Relaxed structures: Pm-3m HoRh(110) on Fm-3m NaCl(110)

4 cells of HoRh(110) on 3 of NaCl(110), with [001] along [1-1-2]; the film is strained by +0.8% and +0.8% in the plane and −0.7% along its normal. The learned potential PET-MAD placed the film on the substrate, for up to three pairs of terminations. DFT then relaxed up to 6 Å on each side of the interface, with the rest of the substrate held and the rest of the film rigid, and the same atoms of each slab alone.

The interface (30 Cl, 20 Ho, 30 Na and 20 Rh atoms), relaxed in r2SCAN+rVV10:
100
Lattice="3.9255 5.5514 0 -7.8509 5.5514 0 0 0 44.8" pbc="T T F"
Cl -5.883 5.551 7.299
Cl -1.958 5.551 7.299
Cl 1.968 5.551 7.299
Na -1.967 2.779 7.499
Na 1.958 2.779 7.499
Na -1.967 8.33 7.499
Na -7.845 5.554 9.217
Na -3.919 5.554 9.217
Na 0.006 5.554 9.217
Cl -3.927 2.776 9.312
Cl -0.001 2.776 9.312
Cl -3.927 8.328 9.312
Cl -5.887 5.551 11.238
Cl -1.962 5.551 11.238
Cl 1.964 5.551 11.238
Na -1.966 2.776 11.286
Na 1.959 2.776 11.286
Na -1.966 8.328 11.286
Na 0 0 13.22
Cl -3.925 2.776 13.22
Cl 0 2.776 13.22
Na -3.926 5.551 13.22
Na 0 5.551 13.22
Cl -3.926 8.327 13.22
Na -1.963 2.776 15.183
Na 1.963 2.776 15.183
Cl -5.888 5.551 15.183
Cl -1.963 5.551 15.183
Cl 1.963 5.551 15.183
Na -1.963 8.327 15.183
Na 0 0 17.145
Cl -3.925 2.776 17.145
Cl 0 2.776 17.145
Na -3.926 5.551 17.145
Na 0 5.551 17.145
Cl -3.926 8.327 17.145
Na -1.963 2.776 19.108
Na 1.963 2.776 19.108
Cl -5.888 5.551 19.108
Cl -1.963 5.551 19.108
Cl 1.963 5.551 19.108
Na -1.963 8.327 19.108
Na -3.928 11.086 21.029
Cl -3.923 2.789 21.085
Cl -0.025 2.788 21.12
Na -3.874 5.546 21.123
Na -0.045 5.583 21.099
Cl -3.92 8.313 21.066
Na 1.929 2.768 23.011
Cl -5.903 5.559 22.963
Cl 1.941 5.579 22.976
Na -1.957 2.817 23.111
Na -1.977 8.307 23.111
Cl -1.897 5.547 23.201
Na -3.945 11.015 24.761
Cl -3.896 2.854 24.935
Cl -4.065 8.392 24.885
Na -4.162 5.67 25.101
Na 0.327 5.52 25.198
Cl 0.313 2.531 25.574
Ho -5.293 8.784 27.523
Ho -3.492 3.232 27.627
Ho 0.385 0.619 27.905
Rh -0.74 3.485 27.932
Ho -1.663 6.121 27.93
Rh -4.541 6.056 28.038
Rh 1.365 6.057 27.994
Rh -2.535 8.983 28.05
Ho 0.482 4.661 30.13
Rh -6.438 7.493 30.143
Ho -1.568 1.937 30.188
Ho -5.425 4.683 30.196
Rh -2.497 4.68 30.174
Ho -3.534 7.516 30.211
Rh -0.554 7.468 30.172
Rh -4.473 10.256 30.162
Ho -3.48 3.303 32.542
Rh -0.536 3.303 32.542
Ho -7.405 6.079 32.542
Rh -4.461 6.079 32.542
Ho -1.517 6.079 32.542
Rh 1.427 6.079 32.542
Ho -5.442 8.854 32.542
Rh -2.498 8.854 32.542
Ho -1.515 1.917 34.942
Ho -5.44 4.693 34.942
Ho 0.448 4.693 34.942
Ho -3.477 7.469 34.942
Rh -2.497 4.69 35.026
Rh -6.422 7.466 35.026
Rh -0.534 7.466 35.026
Rh -4.459 10.241 35.026
Rh -0.53 3.301 37.15
Rh -4.456 6.077 37.15
Rh 1.433 6.077 37.15
Rh -2.493 8.852 37.15
Ho -3.479 3.307 37.41
Ho -7.405 6.083 37.41
Ho -1.516 6.083 37.41
Ho -5.442 8.858 37.41

The strained slab of Pm-3m HoRh(110) alone (20 Ho and 20 Rh atoms), relaxed in r2SCAN+rVV10:
40
Lattice="3.9255 5.5514 0 -7.8509 5.5514 0 0 0 23.04" pbc="T T F"
Ho -3.512 3.33 6.742
Ho -7.438 6.105 6.742
Ho -1.55 6.105 6.742
Ho -5.475 8.881 6.742
Rh -0.566 3.327 6.998
Rh -4.491 6.103 6.998
Rh 1.397 6.103 6.998
Rh -2.528 8.879 6.998
Rh -2.531 4.717 9.112
Rh -6.457 7.492 9.111
Rh -0.569 7.492 9.111
Rh -4.494 10.268 9.111
Ho -1.55 1.941 9.156
Ho -5.475 4.717 9.156
Ho 0.413 4.717 9.156
Ho -3.513 7.493 9.156
Ho -3.513 3.329 11.518
Rh -0.569 3.329 11.518
Ho -7.438 6.105 11.518
Rh -4.494 6.105 11.518
Ho -1.55 6.105 11.518
Rh 1.394 6.105 11.518
Ho -5.475 8.88 11.518
Rh -2.531 8.88 11.518
Ho -1.548 1.944 13.917
Ho -5.473 4.719 13.917
Ho 0.415 4.719 13.917
Ho -3.51 7.495 13.917
Rh -2.53 4.716 14.001
Rh -6.455 7.492 14.001
Rh -0.567 7.492 14.001
Rh -4.492 10.267 14.001
Rh -0.563 3.327 16.125
Rh -4.489 6.103 16.125
Rh 1.4 6.103 16.125
Rh -2.526 8.879 16.125
Ho -3.512 3.333 16.386
Ho -7.438 6.109 16.386
Ho -1.55 6.109 16.386
Ho -5.475 8.884 16.386
